Relaxed structures from a DFT study of the aqueous equilibrium [Ni(H2O)6]²⁺ + C9H6NO⁻ ⇌ [Ni(C9H6NO)(H2O)4]⁺ + 2 H2O; ligand, in any protonation state: 8-hydroxyquinolinate

They can include metastable forms and fragments. Learned potentials proposed many of the starting structures.

A dissolved species (9 C, 14 H, 1 N, 1 Ni and 5 O atoms, charge +1, triplet), relaxed in B3LYP-D4 in a continuum of water:
30
pbc="F F F"
Ni -0.29 1.707 -0.275
O -0.559 0.925 1.567
C -0.281 -0.36 1.589
C -0.376 -1.164 2.731
C -0.061 -2.54 2.684
C 0.355 -3.161 1.518
C 0.468 -2.393 0.33
C 0.883 -2.918 -0.923
C 0.963 -2.094 -2.027
C 0.628 -0.727 -1.893
N 0.24 -0.213 -0.738
C 0.151 -1.003 0.371
H -0.701 -0.708 3.669
H -0.15 -3.127 3.602
H 0.597 -4.226 1.493
H 1.137 -3.979 -0.999
H 1.279 -2.474 -3
H 0.68 -0.047 -2.747
O -2.334 1.391 -0.799
O -0.054 2.559 -2.199
O -0.797 3.639 0.423
O 1.744 2.234 0.084
H -2.439 0.659 -1.429
H -2.835 1.114 -0.014
H 0.873 2.559 -2.49
H -0.537 2.091 -2.899
H -1.2 3.612 1.306
H -1.441 4.105 -0.135
H 1.822 3.008 0.665
H 2.236 1.53 0.536

A dissolved species (9 C, 14 H, 1 N, 1 Ni and 5 O atoms, charge +1, triplet), relaxed in B3LYP-D4 in a continuum of water:
30
pbc="F F F"
Ni -1.684 0.125 0.277
O -0.461 -0.666 1.674
C 0.789 -0.684 1.268
C 1.855 -1.176 2.031
C 3.177 -1.164 1.532
C 3.485 -0.67 0.275
C 2.442 -0.158 -0.54
C 2.636 0.375 -1.842
C 1.56 0.851 -2.563
C 0.269 0.801 -1.989
N 0.061 0.31 -0.778
C 1.105 -0.168 -0.042
H 1.648 -1.573 3.028
H 3.976 -1.559 2.165
H 4.511 -0.665 -0.099
H 3.645 0.401 -2.262
H 1.684 1.265 -3.564
H -0.603 1.171 -2.532
O -2.939 1 -1.187
O -2.088 -1.752 -0.645
O -1.531 2.078 1.114
O -3.383 -0.22 1.495
H -3.442 0.338 -1.688
H -1.3 -2.317 -0.695
H -1.027 2.049 1.944
H -3.876 0.588 1.714
H -3.131 -0.601 2.352
H -3.606 1.609 -0.831
H -1.033 2.685 0.541
H -2.741 -2.274 -0.152

A dissolved species (9 C, 14 H, 1 N, 1 Ni and 5 O atoms, charge +1, triplet), relaxed in B3LYP-D4 in a continuum of water:
30
pbc="F F F"
Ni 0.78 0.147 -1.514
O -1.02 -0.753 -1.358
C -1.443 -0.776 -0.114
C -2.661 -1.334 0.292
C -3.053 -1.324 1.649
C -2.263 -0.767 2.64
C -1.018 -0.187 2.284
C -0.123 0.413 3.211
C 1.068 0.953 2.773
C 1.383 0.903 1.396
N 0.569 0.351 0.512
C -0.616 -0.192 0.916
H -3.31 -1.783 -0.464
H -4.014 -1.773 1.916
H -2.576 -0.766 3.686
H -0.393 0.438 4.27
H 1.771 1.418 3.466
H 2.318 1.322 1.016
O 2.642 1.143 -1.662
O -0.098 2.046 -1.925
O 0.839 -0.23 -3.597
O 1.877 -1.661 -1.258
H 2.694 1.777 -2.396
H 3.391 0.539 -1.794
H -0.043 2.646 -1.163
H -1.049 1.948 -2.096
H 0.01 -0.629 -3.907
H 0.953 0.567 -4.139
H 1.892 -2.202 -2.065
H 1.494 -2.236 -0.576

A dissolved species (9 C, 14 H, 1 N, 1 Ni and 5 O atoms, charge +1, triplet), relaxed in B3LYP-D4 in a continuum of water:
30
pbc="F F F"
Ni -0.957 0.442 1.317
O -1.749 -0.497 -0.285
C -0.84 -0.731 -1.206
C -1.102 -1.365 -2.425
C -0.076 -1.584 -3.371
C 1.232 -1.188 -3.143
C 1.554 -0.541 -1.922
C 2.856 -0.091 -1.576
C 3.076 0.528 -0.362
C 1.991 0.709 0.526
N 0.769 0.301 0.228
C 0.521 -0.316 -0.963
H -2.123 -1.693 -2.638
H -0.33 -2.083 -4.31
H 2.018 -1.363 -3.881
H 3.677 -0.244 -2.282
H 4.067 0.881 -0.075
H 2.131 1.195 1.494
O -0.117 1.43 2.994
O -0.52 -1.376 2.338
O -1.357 2.387 0.542
O -2.842 0.528 2.27
H -0.17 -2.055 1.738
H -1.068 2.486 -0.38
H -0.165 0.915 3.816
H -2.826 0.315 3.218
H -0.543 2.278 3.198
H -1.314 -1.776 2.73
H -2.307 2.592 0.53
H -3.487 -0.084 1.882

A dissolved species with 12 outer waters (9 C, 38 H, 1 N, 1 Ni and 17 O atoms, charge +1, triplet), relaxed in B3LYP-D4 in a continuum of water:
66
pbc="F F F"
Ni 0.207 -0.134 -0.866
O 1.493 -0.792 0.623
C 2.763 -0.729 0.238
C 3.838 -1.038 1.069
C 5.168 -0.949 0.597
C 5.457 -0.555 -0.697
C 4.393 -0.233 -1.579
C 4.575 0.186 -2.924
C 3.479 0.478 -3.709
C 2.184 0.36 -3.155
N 1.985 -0.023 -1.906
C 3.05 -0.324 -1.109
H 3.639 -1.353 2.096
H 5.984 -1.199 1.281
H 6.487 -0.487 -1.054
H 5.59 0.272 -3.323
H 3.591 0.801 -4.745
H 1.296 0.591 -3.747
O -0.956 0.415 -2.534
O -0.15 -2.146 -1.482
O 0.378 1.909 -0.3
O -1.492 -0.247 0.383
H -1.649 -0.254 -2.723
H -0.093 -2.748 -0.709
H 0.31 2.075 0.673
H -1.782 0.595 0.81
H -1.382 -0.862 1.149
H -1.408 1.284 -2.388
H 1.234 2.319 -0.578
H -1.05 -2.24 -1.865
O 0.106 2.327 2.394
H 0.553 3.072 2.822
H 0.485 1.499 2.79
O -2.534 1.802 1.92
H -1.653 2.092 2.25
H -2.87 1.114 2.537
O 2.739 3.118 -0.968
H 3.334 2.602 -1.536
H 2.596 3.945 -1.453
O -3.526 -0.46 3.221
H -3.729 -0.51 4.167
H -2.74 -1.042 3.086
O -1.802 2.88 -1.794
H -2.631 2.69 -1.291
H -1.073 2.729 -1.154
O -5.476 -1.352 1.475
H -5.602 -2.302 1.616
H -4.817 -1.077 2.158
O -1.196 -1.792 2.673
H -0.744 -2.532 2.212
H -0.455 -1.234 3.01
O -3.998 -0.617 -0.73
H -3.105 -0.559 -0.317
H -4.579 -0.962 -0.01
O 0.444 -3.239 0.99
H 1.082 -3.95 1.147
H 0.969 -2.396 0.947
O 0.94 -0.122 3.101
H 1.241 -0.389 2.18
H 1.681 -0.308 3.696
O -2.607 -1.817 -2.701
H -3.312 -1.531 -2.069
H -3.051 -2.234 -3.454
O -4.062 2.189 -0.354
H -4.166 1.24 -0.59
H -3.577 2.151 0.5
